Relaxed structures: InAs0.3125P0.6875/In0.25Al0.75As on InP(001)

Each layer is strained to the substrate's lattice, and an alloy is one quasirandom cell.

A superlattice of the two layers (Al17As33In31P15), relaxed in r2SCAN:
96
Lattice="8.3226 0 0 0 8.3226 0 0 0 34.9846" pbc="T T T"
In 4.23 0.006 0.721
In 8.25 0.017 0.729
In 8.286 4.143 0.79
In 4.196 4.155 0.824
As 2.084 0.014 2.211
P 2.076 4.143 2.237
P 6.235 0.014 2.27
P 6.247 4.147 2.315
In 2.078 6.204 3.729
In 6.243 6.259 3.729
In 2.121 2.113 3.78
In 6.205 2.064 3.777
P 4.166 2.073 5.298
As 8.321 2.072 5.298
As 4.163 6.248 5.292
As 8.319 6.251 5.294
In 4.158 0.038 6.836
In 4.204 4.121 6.802
In 8.279 4.161 6.841
In 0.006 0.001 6.875
P 2.089 0.006 8.331
P 6.235 0.005 8.324
As 2.089 4.157 8.335
P 6.232 4.156 8.333
In 6.246 2.08 9.805
In 6.24 6.242 9.796
In 2.082 6.287 9.844
In 2.076 2.037 9.852
P 4.174 2.068 11.282
P 8.309 2.077 11.301
P 8.309 6.245 11.301
P 4.175 6.253 11.282
In 4.154 4.161 12.726
In 4.203 -0.001 12.757
In 8.28 0.005 12.775
In 0.008 4.155 12.779
P 2.11 4.153 14.237
P 6.215 4.153 14.203
As 2.09 0.006 14.292
P 6.231 0.008 14.275
In 6.182 2.108 15.715
In 6.213 6.215 15.683
In 2.149 2.143 15.799
In 2.113 6.178 15.772
As 8.293 2.194 17.238
P 4.201 2.094 17.337
As 8.288 6.127 17.251
As 4.201 6.235 17.355
Al 4.204 0.057 18.629
Al 4.207 4.111 18.649
In 8.277 0.005 18.658
Al 8.274 4.154 18.683
As 2.086 4.149 19.917
As 2.187 0.014 19.994
As 6.23 4.143 20.113
As 6.132 0.021 20.174
In 2.094 2.102 21.533
Al 6.225 2.093 21.54
In 2.107 6.223 21.502
Al 6.217 6.233 21.48
As 8.21 6.245 22.926
As 4.257 2.087 23.018
As 8.225 2.079 22.989
As 4.278 6.235 22.972
Al 4.204 4.179 24.318
Al 8.272 4.184 24.305
Al 4.206 8.304 24.326
Al 8.276 8.301 24.312
As 2.085 4.261 25.579
As 2.078 8.223 25.604
As 6.23 4.164 25.715
As 6.245 8.32 25.739
In 2.101 2.093 27.066
Al 6.228 2.095 27.073
Al 2.097 6.228 27.059
Al 6.229 6.229 27.073
As 8.316 6.147 28.382
As 8.216 2.174 28.475
As 4.174 6.244 28.464
As 4.275 2.077 28.557
Al 4.205 4.182 29.863
Al 8.275 4.184 29.863
Al 4.214 8.3 29.879
In 8.264 8.297 29.885
As 2.078 4.167 31.113
As 2.18 8.318 31.218
As 6.24 4.187 31.308
As 6.135 8.303 31.428
In 2.099 2.111 32.723
Al 6.222 2.115 32.713
In 2.094 6.213 32.74
Al 6.227 6.211 32.757
As 8.216 2.1 34.138
As 4.268 2.121 34.18
As 4.261 6.202 34.202
As 8.223 6.223 34.179
